Relaxed surfaces of Al6As4S3 (Cmc21)

Miller indices refer to the conventional cell with roughly a = 27.1 Å, b = 6.8 Å, c = 6.4 Å. A slab's termination, or an adsorbate's site, needn't be the most stable one. Unless it was free, the lattice is the bulk crystal's, which may come from another functional.

A (100) slab (12 Al, 8 As and 6 S atoms), relaxed in r2SCAN+rVV10 with the first 12 atoms held:
26
Lattice="6.4127 0 0 0 6.8122 0 0 0 25.6483" pbc="T T F"
Al 6.341 2.349 10.615
Al 3.135 4.463 10.615
S 4.015 2.329 10.724
S 0.809 4.483 10.724
As 0.819 1.132 12.545
As 4.025 5.68 12.545
Al 3.263 1.185 12.567
Al 0.057 5.627 12.567
Al 0.059 2.235 14.595
As 4.04 2.271 14.605
As 0.834 4.542 14.605
Al 3.266 4.578 14.595
S 3.593 2.201 6.502
S 0.387 4.612 6.502
Al 2.012 3.435 7.404
Al 5.218 3.377 7.404
S 0.397 1.912 8.519
S 3.603 4.901 8.519
As 0.846 1.132 16.629
As 4.052 5.68 16.629
Al 3.296 1.196 16.7
Al 0.089 5.616 16.7
Al 6.192 2.641 18.2
Al 2.986 4.172 18.2
As 3.97 2.106 18.873
As 0.764 4.706 18.873

A (110) slab (24 Al, 16 As and 12 S atoms), relaxed in r2SCAN+rVV10:
52
Lattice="6.4127 0 0 0 13.9703 0 0 0 26.7427" pbc="T T F"
As 0.802 2.116 6.752
As 4.001 4.668 7.314
Al 3.02 2.511 7.552
Al 6.237 3.998 7.826
S 0.665 12.623 8.096
As 0.762 8.934 8.495
Al 0.015 0.687 8.588
S 4.039 0.767 8.602
Al 2.955 9.083 9.328
Al 0.019 11.047 9.48
S 4.039 11.047 9.54
Al 3.324 5.021 9.644
As 0.871 5.076 9.723
Al 0.133 7.367 10.239
As 4.099 7.243 10.354
Al 3.181 1.156 10.723
S 0.852 1.274 10.686
Al 0.112 3.358 11.31
As 4.069 3.362 11.333
S 0.848 11.565 11.598
Al 3.17 11.714 11.59
S 3.947 13.672 12.162
As 0.876 7.816 12.536
Al 3.311 7.82 12.617
Al 0.115 10.045 13.156
As 4.077 10.082 13.18
As 0.87 3.888 13.563
Al 3.321 3.925 13.587
Al 0.104 6.15 14.126
As 4.083 6.154 14.207
S 0.74 0.299 14.581
S 4.054 2.406 15.144
Al 6.376 2.256 15.153
As 0.862 10.608 15.41
Al 3.318 10.612 15.433
Al 6.388 12.815 16.02
S 4.059 12.696 16.057
As 0.893 6.727 16.389
Al 3.34 6.603 16.504
As 4.077 8.894 17.02
Al 0.117 8.949 17.098
S 0.833 2.924 17.203
Al 3.226 2.923 17.262
Al 6.162 4.888 17.415
S 0.832 13.203 18.141
As 3.968 5.036 18.248
Al 3.221 13.283 18.155
S 3.871 1.347 18.646
Al 3.03 9.972 18.917
Al 6.226 11.46 19.191
As 0.795 9.302 19.429
As 4.008 11.854 19.99

A (510) slab (36 Al, 24 As and 18 S atoms), relaxed in r2SCAN+rVV10:
78
Lattice="6.4127 0 0 0 21.7626 0 0 0 26.6891" pbc="T T F"
S 4 19.774 6.485
As 3.914 1.625 7.378
As 3.921 5.433 7.841
S 0.491 17.783 7.882
Al 5.579 19.548 7.975
Al 3.131 21.155 7.955
Al 6.114 1.398 8.122
S 0.807 21.247 8.06
As 3.965 9.299 8.341
Al 6.114 5.294 8.619
As 3.994 13.202 8.89
Al 3.391 3.339 8.985
As 0.894 3.262 9.082
Al 6.139 9.179 9.173
Al 3.422 7.185 9.446
As 0.931 7.138 9.589
Al 6.181 13.088 9.713
Al 3.434 11.057 9.936
S 4.091 16.895 9.929
Al 0.001 17.113 9.872
S 4.245 20.378 9.877
As 0.954 11.025 10.117
Al 3.391 14.814 10.591
As 0.934 14.987 10.616
Al 3.26 18.704 11.024
S 4.072 3.029 11.211
S 0.951 18.74 11.263
Al 6.393 2.971 11.356
As 4.099 6.755 11.813
Al 0.133 6.71 11.89
S 0.743 1.022 12.014
As 4.128 10.674 12.294
Al 0.152 10.631 12.435
Al 3.221 4.621 12.626
S 0.881 4.678 12.632
Al 0.163 14.641 12.924
As 4.14 14.593 12.906
Al 3.391 8.566 13.264
As 4.141 18.605 13.316
As 0.935 8.488 13.373
Al 0.185 18.527 13.425
As 0.933 12.5 13.783
Al 3.369 12.453 13.765
Al 0.014 0.71 14.063
S 4.087 0.653 14.057
Al 3.358 16.462 14.254
As 0.922 16.42 14.395
S 3.949 4.309 14.675
Al 3.34 20.384 14.799
As 0.892 20.338 14.876
Al 3.186 2.36 15.333
S 4.158 8.354 15.426
S 0.866 2.302 15.478
Al 0.054 8.39 15.665
As 4.141 12.107 16.073
Al 0.184 12.279 16.098
As 4.161 16.068 16.572
S 1.039 6.715 16.812
Al 3.207 9.981 16.817
S 0.885 10.198 16.76
Al 0.228 16.037 16.753
Al 2.975 14.006 16.976
As 4.137 19.956 17.1
Al 0.216 19.909 17.243
Al 2.933 17.915 17.516
As 4.1 2.069 17.607
Al 0.185 1.992 17.705
As 0.788 13.891 17.799
Al 2.908 0.037 18.071
As 0.759 17.795 18.348
Al 2.907 3.933 18.567
S 4.013 5.846 18.63
Al 6.337 5.938 18.734
Al 2.373 7.545 18.714
S 3.697 9.31 18.808
As 0.715 21.661 18.848
As 0.707 3.706 19.312
S 0.794 7.32 20.204

A (310) slab (24 Al, 16 As and 12 S atoms), relaxed in r2SCAN+rVV10 with the first 22 atoms held:
52
Lattice="6.4127 0 0 0 16.9701 0 0 0 24.2622" pbc="T T F"
S 4.015 4.564 10.144
Al 6.341 4.663 10.094
As 0.819 2.39 10.284
Al 3.263 2.405 10.34
Al 0.059 14.705 10.91
As 4.04 14.734 10.933
As 0.819 12.404 11.264
Al 3.263 12.453 11.293
S 3.909 7.967 11.53
Al 3.135 5.936 11.782
S 0.809 5.861 11.863
Al 0.059 1.417 12.399
As 4.04 1.431 12.433
As 0.834 16.102 12.746
Al 3.266 16.116 12.78
S 4.015 11.671 13.316
Al 6.341 11.596 13.398
S 0.703 9.565 13.649
Al 0.057 5.079 13.886
As 4.025 5.128 13.915
As 0.834 2.798 14.247
Al 3.266 2.828 14.27
As 3.929 14.433 6.767
As 0.762 11.839 7.071
Al 6.149 13.956 7.448
Al 2.976 12.461 7.724
S 3.986 7.825 7.77
As 3.864 1.152 8.301
S 0.633 5.627 8.257
Al 5.948 7.465 8.589
As 0.86 15.658 8.769
Al 3.346 15.763 8.762
Al 6.084 0.778 8.917
Al 0.064 11.127 9.297
As 4.013 11.079 9.445
Al 3.146 8.771 9.6
S 0.81 8.979 9.647
Al 0.097 15.22 14.907
As 4.043 15.197 14.919
Al 3.114 12.943 15.036
S 0.795 13.022 15.008
Al 2.874 6.708 15.291
Al 0.026 8.648 15.571
As 0.659 6.312 15.888
S 4.065 8.491 15.9
Al 6.165 1.475 15.972
Al 2.975 16.957 16.212
As 3.951 2.139 16.542
Al 2.7 10.145 16.604
S 3.826 11.971 16.873
As 0.747 16.466 16.901
S 0.738 9.758 17.371

A (310) slab (48 Al, 32 As and 24 S atoms), relaxed in r2SCAN+rVV10 with the first 36 atoms held:
104
Lattice="6.4127 0 0 0 33.9402 0 0 0 25.1793" pbc="T T F"
Al 0.059 14.705 10.91
As 4.04 14.734 10.933
Al 0.059 31.675 10.91
As 4.04 31.704 10.933
As 0.819 12.404 11.264
Al 3.263 12.453 11.293
As 0.819 29.374 11.264
Al 3.263 29.423 11.293
S 3.909 7.967 11.53
S 3.909 24.937 11.53
Al 3.135 5.936 11.782
Al 3.135 22.907 11.782
S 0.809 5.861 11.863
S 0.809 22.831 11.863
Al 0.059 1.417 12.399
As 4.04 1.431 12.433
Al 0.059 18.387 12.399
As 4.04 18.401 12.433
As 0.834 16.102 12.746
As 0.834 33.072 12.746
Al 3.266 16.116 12.78
Al 3.266 33.086 12.78
S 4.015 11.671 13.316
S 4.015 28.642 13.316
Al 6.341 11.596 13.398
Al 6.341 28.566 13.398
S 0.703 9.565 13.649
S 0.703 26.535 13.649
Al 0.057 5.079 13.886
As 4.025 5.128 13.915
Al 0.057 22.049 13.886
As 4.025 22.098 13.915
As 0.834 2.798 14.247
As 0.834 19.768 14.247
Al 3.266 2.828 14.27
Al 3.266 19.798 14.27
As 3.939 14.388 6.752
As 0.765 11.806 7.073
Al 6.16 13.925 7.442
Al 2.982 12.424 7.72
S 3.986 7.814 7.774
S 3.943 24.739 7.813
As 3.907 18.06 8.217
As 3.953 1.073 8.281
S 0.615 5.599 8.311
S 0.623 22.529 8.289
Al 5.927 7.435 8.639
Al 5.917 24.358 8.554
As 0.747 32.376 8.645
Al 3.358 15.717 8.742
As 0.873 15.632 8.76
Al 6.116 17.73 8.912
Al 6.182 0.588 8.972
Al 2.962 33.034 9.212
Al 0.064 11.11 9.303
S 0.86 26.013 9.272
As 3.867 28.194 9.288
As 4.013 11.064 9.456
Al 3.138 8.755 9.599
Al 3.233 25.86 9.606
S 0.805 8.965 9.666
Al 6.083 27.798 9.885
Al 6.324 4.601 10.137
Al 6.322 21.578 10.137
S 4.003 4.52 10.165
S 4.007 21.473 10.176
As 0.836 2.348 10.261
Al 3.304 2.321 10.275
As 0.856 19.334 10.283
Al 3.326 19.253 10.255
Al 0.098 15.212 14.904
As 4.043 15.185 14.918
As 4.062 32.139 14.896
Al 0.12 32.219 14.924
Al 3.118 12.931 15.042
S 0.796 13.013 15.014
Al 3.116 29.894 15.042
S 0.8 30 15.003
Al 2.876 23.675 15.294
S 4.011 8.567 15.513
Al 6.344 8.778 15.58
Al 0.026 25.612 15.573
As 0.806 6.469 15.723
Al 3.27 6.423 15.876
As 0.66 23.278 15.891
S 4.067 25.46 15.908
Al 6.169 18.438 15.967
Al 2.975 16.945 16.208
Al 2.91 33.743 16.267
Al 0.152 1.815 16.438
As 4.079 1.901 16.419
Al 2.72 10.098 16.54
As 3.953 19.097 16.535
Al 2.711 27.114 16.625
S 3.822 11.933 16.869
As 0.747 16.459 16.899
S 3.829 28.944 16.89
As 0.701 33.412 16.963
S 0.779 9.719 17.406
S 0.737 26.734 17.366
Al 6.189 5.108 17.459
Al 2.954 3.607 17.737
As 3.972 5.726 18.106
As 0.733 3.144 18.428
